Relaxed structures from a DFT study of NbCp2 adsorbed on Si-terminated NbSi2(10-12)

They can include metastable forms and reference structures, such as a clean host or a free molecule. Learned potentials proposed many of the starting structures, and made any amorphous part.

A slab (C10H10Nb37Si80), relaxed in rev-vdW-DF2 with the first 60 atoms held:
137
Lattice="14.3393 0 0 -1.4309 14.2677 0 0 0 25" pbc="T T F"
Si 10.837 1.617 6
Si 6.56 2.243 6.037
Si -0.275 5.184 6
Si 9.787 5.81 6.037
Si 2.952 8.751 6
Si 13.014 9.377 6.037
Si 6.179 12.318 6
Si 1.902 12.944 6.037
Si 13.782 0.504 6.487
Si 2.67 4.071 6.487
Si 5.897 7.638 6.487
Si 9.124 11.205 6.487
Nb 8.364 0.541 6.881
Si 4.105 1.081 6.863
Nb 11.592 4.108 6.881
Si 7.332 4.648 6.863
Nb 0.479 7.675 6.881
Si 10.559 8.215 6.863
Nb 3.706 11.241 6.881
Si -0.553 11.782 6.863
Nb 0.284 2.986 7.313
Nb 3.511 6.553 7.313
Nb 6.738 10.12 7.313
Nb 9.965 13.687 7.313
Nb 1.702 0.082 7.744
Nb 4.929 3.648 7.744
Nb 8.156 7.215 7.744
Nb 11.384 10.782 7.744
Si 9.119 3.031 7.763
Si 12.346 6.598 7.763
Si 1.234 10.165 7.763
Si 4.461 13.732 7.763
Si 12.238 1.901 8.138
Si 1.126 5.468 8.138
Si 4.353 9.035 8.138
Si 7.58 12.602 8.138
Si 6.803 2.023 8.588
Si 2.526 2.649 8.626
Si 10.03 5.59 8.588
Si 5.753 6.216 8.626
Si 13.257 9.157 8.588
Si 8.981 9.783 8.626
Si 2.145 12.724 8.588
Si 12.208 13.35 8.626
Si 9.748 0.911 9.076
Si 12.975 4.478 9.076
Si 1.863 8.045 9.076
Si 5.09 11.611 9.076
Nb 4.331 0.947 9.47
Si 0.071 1.487 9.451
Nb 7.558 4.514 9.47
Si 3.298 5.054 9.451
Nb 10.785 8.081 9.47
Si 6.525 8.621 9.451
Nb -0.327 11.648 9.47
Si 9.753 12.188 9.451
Nb 10.589 3.393 9.901
Nb -0.523 6.959 9.901
Nb 2.704 10.526 9.901
Nb 5.931 14.093 9.901
Nb 12.007 0.501 10.309
Si 5.095 3.422 10.314
Nb 0.895 4.07 10.302
Si 8.306 6.985 10.306
Nb 4.118 7.612 10.336
Si 11.536 10.566 10.314
Nb 7.346 11.193 10.293
Si 0.424 14.131 10.321
Si 8.222 2.301 10.713
Si 11.454 5.868 10.714
Si 0.322 9.433 10.737
Si 3.565 13.014 10.727
Si 2.718 2.425 11.25
Si 12.841 3.075 11.172
Si 5.959 5.986 11.225
Si 1.694 6.618 11.23
Si 9.194 9.576 11.235
Si 4.971 10.206 11.164
Si 12.404 13.132 11.249
Si 8.176 13.752 11.155
Si 5.701 1.318 11.705
Si 8.92 4.894 11.715
Si 12.191 8.477 11.691
Si 1.066 12.032 11.693
Nb 0.294 1.374 12.03
Nb 3.545 4.936 12.045
Nb 6.787 8.526 12.025
Si 2.511 9.02 12.011
Nb 9.994 12.084 12.043
Si 10.462 1.904 12.218
Si 13.732 5.43 12.226
Si 5.794 12.6 12.232
Nb 3.346 0.198 12.416
Nb 6.571 3.769 12.405
Nb 9.793 7.346 12.376
Nb 13.032 10.909 12.416
Si 12.27 0.269 12.941
Nb 7.953 0.89 12.866
Si 1.215 3.802 12.911
Nb 11.178 4.436 12.866
Si 7.637 11.02 12.883
Nb 3.313 11.549 12.857
Si 4.454 7.645 13.001
Nb 0.129 7.999 13.02
Si 4.177 2.622 13.21
Si 7.378 6.219 13.2
Si 10.66 9.755 13.207
Si -0.465 13.344 13.206
Si 12.067 6.824 13.458
Si 12.879 2.664 13.575
Si 8.908 3.298 13.61
Si 8.322 13.503 13.568
Si 4.247 14.002 13.604
Si 2.326 6.564 13.734
Si 5.305 10.005 13.719
Si 0.895 10.506 13.67
Nb 2.885 9.145 14.543
H -0.384 5.591 15.037
C 0.313 6.381 15.311
C 1.743 6.147 15.6
C -0.013 7.7 15.64
H 7.077 9.684 15.633
H 13.321 8.117 15.679
C 6.056 10.056 15.727
H 6.309 12.289 15.807
H 2.086 5.171 15.953
C 5.702 11.415 16.041
C 2.203 7.401 16.238
C 1.15 8.333 16.223
C 4.952 9.222 16.182
H 5.029 8.141 16.293
C 4.408 11.432 16.542
C 3.937 10.082 16.66
H 3.11 7.458 16.836
H 1.101 9.284 16.753
H 3.833 12.319 16.8
H 3.068 9.785 17.245

A slab (C10H10Nb37Si80), relaxed in rev-vdW-DF2 with the first 60 atoms held:
137
Lattice="14.3393 0 0 -1.4309 14.2677 0 0 0 25" pbc="T T F"
Si 10.837 1.617 6
Si 6.56 2.243 6.037
Si -0.275 5.184 6
Si 9.787 5.81 6.037
Si 2.952 8.751 6
Si 13.014 9.377 6.037
Si 6.179 12.318 6
Si 1.902 12.944 6.037
Si 13.782 0.504 6.487
Si 2.67 4.071 6.487
Si 5.897 7.638 6.487
Si 9.124 11.205 6.487
Nb 8.364 0.541 6.881
Si 4.105 1.081 6.863
Nb 11.592 4.108 6.881
Si 7.332 4.648 6.863
Nb 0.479 7.675 6.881
Si 10.559 8.215 6.863
Nb 3.706 11.241 6.881
Si -0.553 11.782 6.863
Nb 0.284 2.986 7.313
Nb 3.511 6.553 7.313
Nb 6.738 10.12 7.313
Nb 9.965 13.687 7.313
Nb 1.702 0.082 7.744
Nb 4.929 3.648 7.744
Nb 8.156 7.215 7.744
Nb 11.384 10.782 7.744
Si 9.119 3.031 7.763
Si 12.346 6.598 7.763
Si 1.234 10.165 7.763
Si 4.461 13.732 7.763
Si 12.238 1.901 8.138
Si 1.126 5.468 8.138
Si 4.353 9.035 8.138
Si 7.58 12.602 8.138
Si 6.803 2.023 8.588
Si 2.526 2.649 8.626
Si 10.03 5.59 8.588
Si 5.753 6.216 8.626
Si 13.257 9.157 8.588
Si 8.981 9.783 8.626
Si 2.145 12.724 8.588
Si 12.208 13.35 8.626
Si 9.748 0.911 9.076
Si 12.975 4.478 9.076
Si 1.863 8.045 9.076
Si 5.09 11.611 9.076
Nb 4.331 0.947 9.47
Si 0.071 1.487 9.451
Nb 7.558 4.514 9.47
Si 3.298 5.054 9.451
Nb 10.785 8.081 9.47
Si 6.525 8.621 9.451
Nb -0.327 11.648 9.47
Si 9.753 12.188 9.451
Nb 10.589 3.393 9.901
Nb -0.523 6.959 9.901
Nb 2.704 10.526 9.901
Nb 5.931 14.093 9.901
Nb 12.012 0.484 10.305
Si 5.084 3.436 10.315
Nb 0.894 4.06 10.31
Si 8.305 6.993 10.316
Nb 4.122 7.618 10.297
Nb 7.341 11.191 10.318
Si 0.42 14.129 10.315
Si 11.548 10.577 10.379
Si 8.22 2.308 10.701
Si 11.465 5.861 10.705
Si 0.343 9.435 10.705
Si 3.559 13.012 10.703
Si 9.256 9.558 11.091
Si 2.723 2.435 11.238
Si 12.837 3.058 11.174
Si 1.728 6.633 11.178
Si 4.95 10.177 11.167
Si 8.178 13.765 11.193
Si 5.958 6.015 11.26
Si 12.402 13.099 11.324
Si 5.699 1.346 11.701
Si 8.946 4.884 11.693
Si 12.16 8.464 11.69
Si 1.031 12.028 11.737
Nb 0.312 1.379 12.039
Nb 3.546 4.96 12.034
Nb 9.928 12.056 12.047
Nb 6.814 8.533 12.073
Si 10.457 1.898 12.208
Si 13.685 5.447 12.202
Si 2.572 9.035 12.232
Si 5.756 12.639 12.165
Nb 3.358 0.214 12.375
Nb 6.58 3.778 12.392
Nb 9.797 7.3 12.395
Nb 13.131 10.89 12.468
Nb 7.958 0.899 12.846
Nb 0.088 8.008 12.831
Nb 3.315 11.604 12.844
Si 12.253 0.216 12.93
Nb 11.196 4.443 12.863
Si 4.411 7.413 12.935
Si 1.181 3.777 12.955
Si 7.509 10.997 12.982
Si 4.173 2.645 13.2
Si 7.443 6.157 13.212
Si -0.483 13.407 13.328
Si 9.443 9.606 13.442
Si 12.815 2.606 13.573
Si 8.914 3.296 13.596
Si 1.683 6.141 13.572
Si 12.166 6.837 13.581
Si 5.026 9.841 13.573
Si 8.077 13.304 13.605
Si 4.265 14.017 13.576
Si 1.071 10.392 13.696
H 11.842 10.15 13.92
C 12.334 10.633 14.82
H 11.149 12.555 14.989
H 3.124 0.207 15.081
C 11.765 11.799 15.469
Nb -0.189 11.884 15.517
H 3.023 12.179 15.615
H 13.408 8.849 15.698
C 12.971 9.833 15.844
C 1.42 13.727 15.825
C 2.125 12.536 16.115
H 1.09 0.43 16.818
C 12.127 11.742 16.828
C 0.354 13.863 16.764
C 12.865 10.541 17.058
C 1.499 11.906 17.228
H 11.891 12.499 17.573
H 1.821 10.983 17.703
C 0.442 12.761 17.66
H 13.281 10.224 18.012
H -0.197 12.59 18.522

A slab (C10H10Nb37Si80), relaxed in rev-vdW-DF2 with the first 60 atoms held:
137
Lattice="14.3393 0 0 -1.4309 14.2677 0 0 0 25" pbc="T T F"
Si 10.837 1.617 6
Si 6.56 2.243 6.037
Si -0.275 5.184 6
Si 9.787 5.81 6.037
Si 2.952 8.751 6
Si 13.014 9.377 6.037
Si 6.179 12.318 6
Si 1.902 12.944 6.037
Si 13.782 0.504 6.487
Si 2.67 4.071 6.487
Si 5.897 7.638 6.487
Si 9.124 11.205 6.487
Nb 8.364 0.541 6.881
Si 4.105 1.081 6.863
Nb 11.592 4.108 6.881
Si 7.332 4.648 6.863
Nb 0.479 7.675 6.881
Si 10.559 8.215 6.863
Nb 3.706 11.241 6.881
Si -0.553 11.782 6.863
Nb 0.284 2.986 7.313
Nb 3.511 6.553 7.313
Nb 6.738 10.12 7.313
Nb 9.965 13.687 7.313
Nb 1.702 0.082 7.744
Nb 4.929 3.648 7.744
Nb 8.156 7.215 7.744
Nb 11.384 10.782 7.744
Si 9.119 3.031 7.763
Si 12.346 6.598 7.763
Si 1.234 10.165 7.763
Si 4.461 13.732 7.763
Si 12.238 1.901 8.138
Si 1.126 5.468 8.138
Si 4.353 9.035 8.138
Si 7.58 12.602 8.138
Si 6.803 2.023 8.588
Si 2.526 2.649 8.626
Si 10.03 5.59 8.588
Si 5.753 6.216 8.626
Si 13.257 9.157 8.588
Si 8.981 9.783 8.626
Si 2.145 12.724 8.588
Si 12.208 13.35 8.626
Si 9.748 0.911 9.076
Si 12.975 4.478 9.076
Si 1.863 8.045 9.076
Si 5.09 11.611 9.076
Nb 4.331 0.947 9.47
Si 0.071 1.487 9.451
Nb 7.558 4.514 9.47
Si 3.298 5.054 9.451
Nb 10.785 8.081 9.47
Si 6.525 8.621 9.451
Nb -0.327 11.648 9.47
Si 9.753 12.188 9.451
Nb 10.589 3.393 9.901
Nb -0.523 6.959 9.901
Nb 2.704 10.526 9.901
Nb 5.931 14.093 9.901
Nb 12.006 0.494 10.305
Si 5.088 3.441 10.314
Nb 0.896 4.074 10.318
Si 8.303 6.984 10.311
Si 11.527 10.56 10.307
Nb 7.342 11.196 10.303
Si 0.419 14.129 10.319
Nb 4.114 7.638 10.361
Si 8.227 2.306 10.708
Si 11.436 5.872 10.709
Si 0.324 9.444 10.716
Si 3.569 12.994 10.768
Si 2.746 2.422 11.201
Si 12.844 3.07 11.186
Si 1.725 6.669 11.191
Si 9.186 9.569 11.224
Si 4.967 10.233 11.23
Si 12.414 13.135 11.246
Si 8.18 13.762 11.159
Si 5.953 6.001 11.252
Si 5.728 1.355 11.641
Si 8.933 4.896 11.714
Si 12.157 8.477 11.681
Si 1.123 12.027 11.686
Nb 0.299 1.359 12.034
Nb 3.544 4.934 12.027
Nb 6.77 8.516 12.044
Nb 10.003 12.093 12.024
Si 2.486 9 12.071
Si 10.466 1.899 12.203
Si 13.719 5.431 12.243
Si 5.798 12.608 12.167
Nb 3.345 0.226 12.398
Nb 6.584 3.776 12.404
Nb 9.794 7.353 12.382
Nb 13.025 10.916 12.386
Si 12.273 0.205 12.947
Nb 7.959 0.887 12.862
Si 1.258 3.608 12.931
Nb 11.189 4.432 12.866
Nb 0.08 8.063 12.929
Si 7.707 10.944 12.898
Nb 3.36 11.576 13.039
Si 4.167 7.372 13.084
Si 4.188 2.627 13.194
Si 7.413 6.21 13.207
Si 10.64 9.777 13.204
Si -0.429 13.32 13.198
Si 1.602 5.857 13.533
Si 12.069 6.823 13.493
Si 4.218 14.138 13.539
Si 12.76 2.549 13.577
Si 8.913 3.289 13.601
Si 8.218 13.363 13.555
Si 5.071 9.586 13.69
Si 0.852 10.583 13.684
Nb 2.546 8.98 14.7
H 5.8 12.447 14.895
H -0.439 7.652 14.983
C 0.667 7.655 15.224
C 5.163 11.626 15.216
C 1.4 6.314 15.356
C 5.651 10.254 15.467
H 6.704 10.058 15.68
C 3.866 11.743 15.734
H 3.282 12.66 15.801
H 0.867 5.525 15.937
C 2.626 6.839 16.069
H 3.523 6.242 16.24
C 4.577 9.609 16.238
C 1.033 8.486 16.373
C 3.516 10.52 16.4
H 4.709 8.648 16.729
H 0.43 9.274 16.819
C 2.225 7.914 16.886
H 2.661 10.431 17.065
H 2.785 8.299 17.736

A slab (C10H10Nb37Si80), relaxed in rev-vdW-DF2 with the first 60 atoms held:
137
Lattice="14.3393 0 0 -1.4309 14.2677 0 0 0 25" pbc="T T F"
Si 10.837 1.617 6
Si 6.56 2.243 6.037
Si -0.275 5.184 6
Si 9.787 5.81 6.037
Si 2.952 8.751 6
Si 13.014 9.377 6.037
Si 6.179 12.318 6
Si 1.902 12.944 6.037
Si 13.782 0.504 6.487
Si 2.67 4.071 6.487
Si 5.897 7.638 6.487
Si 9.124 11.205 6.487
Nb 8.364 0.541 6.881
Si 4.105 1.081 6.863
Nb 11.592 4.108 6.881
Si 7.332 4.648 6.863
Nb 0.479 7.675 6.881
Si 10.559 8.215 6.863
Nb 3.706 11.241 6.881
Si -0.553 11.782 6.863
Nb 0.284 2.986 7.313
Nb 3.511 6.553 7.313
Nb 6.738 10.12 7.313
Nb 9.965 13.687 7.313
Nb 1.702 0.082 7.744
Nb 4.929 3.648 7.744
Nb 8.156 7.215 7.744
Nb 11.384 10.782 7.744
Si 9.119 3.031 7.763
Si 12.346 6.598 7.763
Si 1.234 10.165 7.763
Si 4.461 13.732 7.763
Si 12.238 1.901 8.138
Si 1.126 5.468 8.138
Si 4.353 9.035 8.138
Si 7.58 12.602 8.138
Si 6.803 2.023 8.588
Si 2.526 2.649 8.626
Si 10.03 5.59 8.588
Si 5.753 6.216 8.626
Si 13.257 9.157 8.588
Si 8.981 9.783 8.626
Si 2.145 12.724 8.588
Si 12.208 13.35 8.626
Si 9.748 0.911 9.076
Si 12.975 4.478 9.076
Si 1.863 8.045 9.076
Si 5.09 11.611 9.076
Nb 4.331 0.947 9.47
Si 0.071 1.487 9.451
Nb 7.558 4.514 9.47
Si 3.298 5.054 9.451
Nb 10.785 8.081 9.47
Si 6.525 8.621 9.451
Nb -0.327 11.648 9.47
Si 9.753 12.188 9.451
Nb 10.589 3.393 9.901
Nb -0.523 6.959 9.901
Nb 2.704 10.526 9.901
Nb 5.931 14.093 9.901
Nb 12.018 0.492 10.307
Si 5.092 3.424 10.33
Nb 0.883 4.069 10.306
Si 8.295 6.986 10.329
Nb 4.116 7.633 10.312
Si 11.56 10.569 10.329
Si 0.414 14.117 10.322
Nb 7.356 11.204 10.386
Si 8.221 2.308 10.717
Si 11.443 5.869 10.726
Si 0.338 9.443 10.711
Si 3.507 12.998 10.699
Si 9.293 9.55 11.068
Si 2.691 2.41 11.176
Si 12.838 3.062 11.169
Si 5.946 5.984 11.241
Si 1.715 6.645 11.18
Si 4.965 10.233 11.233
Si 8.249 13.854 11.216
Si 12.425 13.132 11.262
Si 5.716 1.32 11.703
Si 8.921 4.892 11.722
Si 12.168 8.437 11.675
Si 1.042 12.034 11.718
Nb 0.31 1.38 12.033
Nb 3.509 4.952 12.023
Nb 6.738 8.473 12.039
Nb 10.029 12.041 12.017
Si 5.57 12.66 12.143
Si 10.438 1.917 12.168
Si 13.686 5.463 12.216
Si 2.573 9.042 12.213
Nb 3.34 0.218 12.407
Nb 6.563 3.75 12.444
Nb 9.777 7.364 12.437
Nb 13.051 10.895 12.418
Nb 7.973 0.884 12.859
Si 1.152 3.791 12.943
Nb 11.176 4.445 12.871
Nb 0.063 8.022 12.863
Nb 3.277 11.604 12.897
Si 12.311 0.191 12.955
Si 4.371 7.328 12.954
Si 7.688 12.302 12.987
Si 4.079 2.655 13.104
Si 7.394 6.187 13.207
Si -0.457 13.335 13.236
Si 8.469 10 13.257
Si 10.849 9.741 13.355
Si 12.846 2.615 13.557
Si 1.664 6.156 13.575
Si 12.133 6.854 13.594
Si 4.805 9.648 13.597
Si 1.03 10.415 13.61
Si 8.901 3.333 13.725
Si 4.183 14.119 13.707
H 9.647 0.078 14.146
H 5.602 4.352 14.726
C 9.162 0.401 15.095
Nb 7.484 1.877 15.572
C 5.941 3.748 15.568
H 6.285 12.998 15.567
H 10.575 2.073 15.669
H 4.34 2.188 15.758
C 9.748 1.421 15.94
C 6.834 13.877 15.899
C 5.229 2.668 16.162
H 7.734 4.915 16.264
C 7.048 4.086 16.417
C 8.219 0.195 17.178
C 9.141 1.289 17.21
C 5.884 2.324 17.365
C 6.99 3.215 17.533
H 6.164 14.131 18.004
H 5.578 1.539 18.051
H 9.375 1.89 18.083
H 7.655 3.241 18.39

A slab (C10H10Nb37Si80), relaxed in rev-vdW-DF2 with the first 60 atoms held:
137
Lattice="14.3393 0 0 -1.4309 14.2677 0 0 0 25" pbc="T T F"
Si 10.837 1.617 6
Si 6.56 2.243 6.037
Si -0.275 5.184 6
Si 9.787 5.81 6.037
Si 2.952 8.751 6
Si 13.014 9.377 6.037
Si 6.179 12.318 6
Si 1.902 12.944 6.037
Si 13.782 0.504 6.487
Si 2.67 4.071 6.487
Si 5.897 7.638 6.487
Si 9.124 11.205 6.487
Nb 8.364 0.541 6.881
Si 4.105 1.081 6.863
Nb 11.592 4.108 6.881
Si 7.332 4.648 6.863
Nb 0.479 7.675 6.881
Si 10.559 8.215 6.863
Nb 3.706 11.241 6.881
Si -0.553 11.782 6.863
Nb 0.284 2.986 7.313
Nb 3.511 6.553 7.313
Nb 6.738 10.12 7.313
Nb 9.965 13.687 7.313
Nb 1.702 0.082 7.744
Nb 4.929 3.648 7.744
Nb 8.156 7.215 7.744
Nb 11.384 10.782 7.744
Si 9.119 3.031 7.763
Si 12.346 6.598 7.763
Si 1.234 10.165 7.763
Si 4.461 13.732 7.763
Si 12.238 1.901 8.138
Si 1.126 5.468 8.138
Si 4.353 9.035 8.138
Si 7.58 12.602 8.138
Si 6.803 2.023 8.588
Si 2.526 2.649 8.626
Si 10.03 5.59 8.588
Si 5.753 6.216 8.626
Si 13.257 9.157 8.588
Si 8.981 9.783 8.626
Si 2.145 12.724 8.588
Si 12.208 13.35 8.626
Si 9.748 0.911 9.076
Si 12.975 4.478 9.076
Si 1.863 8.045 9.076
Si 5.09 11.611 9.076
Nb 4.331 0.947 9.47
Si 0.071 1.487 9.451
Nb 7.558 4.514 9.47
Si 3.298 5.054 9.451
Nb 10.785 8.081 9.47
Si 6.525 8.621 9.451
Nb -0.327 11.648 9.47
Si 9.753 12.188 9.451
Nb 10.589 3.393 9.901
Nb -0.523 6.959 9.901
Nb 2.704 10.526 9.901
Nb 5.931 14.093 9.901
Nb 12.005 0.483 10.31
Si 5.077 3.42 10.32
Nb 0.889 4.066 10.306
Si 8.314 7.022 10.314
Si 11.544 10.552 10.315
Nb 7.355 11.195 10.319
Si 0.418 14.114 10.318
Nb 4.132 7.656 10.397
Si 8.222 2.277 10.714
Si 11.461 5.881 10.697
Si 0.309 9.443 10.708
Si 3.553 12.994 10.731
Si 2.703 2.421 11.228
Si 12.839 3.059 11.168
Si 6.009 5.975 11.157
Si 1.741 6.657 11.208
Si 9.199 9.56 11.229
Si 4.983 10.24 11.167
Si 12.411 13.123 11.247
Si 8.191 13.761 11.152
Si 5.724 1.308 11.711
Si 8.948 4.949 11.659
Si 12.146 8.465 11.723
Si 1.055 12.019 11.723
Nb 3.524 4.937 12.044
Nb 6.797 8.519 12.024
Nb 10.002 12.066 12.013
Nb 0.288 1.374 12.051
Si 2.44 9.049 12.122
Si 5.76 12.556 12.099
Si 10.466 1.908 12.227
Si 13.694 5.476 12.208
Nb 3.333 0.21 12.41
Nb 6.562 3.764 12.392
Nb 9.799 7.338 12.414
Nb 13.032 10.905 12.405
Nb 11.223 4.492 12.82
Si 12.216 0.306 12.946
Nb 7.975 0.876 12.946
Si 1.161 3.785 12.936
Nb 0.061 8.021 12.874
Nb 3.325 11.544 12.875
Si 7.581 10.979 12.992
Si 4.781 6.979 13.109
Si 4.132 2.651 13.185
Si 7.333 6.223 13.247
Si 10.615 9.786 13.213
Si -0.462 13.338 13.206
Si 4.583 9.306 13.365
Si 8.948 3.346 13.507
Si 8.386 13.307 13.546
Si 12.882 2.702 13.582
Si 1.629 6.127 13.59
Si 12.133 6.868 13.61
Si 1.015 10.422 13.631
Si 4.059 13.946 13.651
Nb 6.116 12.874 14.753
C 7.53 2.318 15.001
H 6.469 2.591 14.979
C 7.973 0.979 15.401
C 8.567 3.308 15.436
H 6.518 9.794 15.49
H 8.256 4.294 15.797
H 7.149 0.435 15.927
H 4.031 10.767 15.938
C 6.274 10.731 15.981
C 9.264 1.198 16.092
C 9.587 2.516 16.127
C 4.966 11.246 16.209
H 9.905 0.393 16.45
H 10.517 2.934 16.512
H 8.297 11.501 16.565
C 7.217 11.63 16.558
C 5.097 12.473 16.918
C 6.488 12.695 17.146
H 4.277 13.095 17.269
H 6.914 13.542 17.678
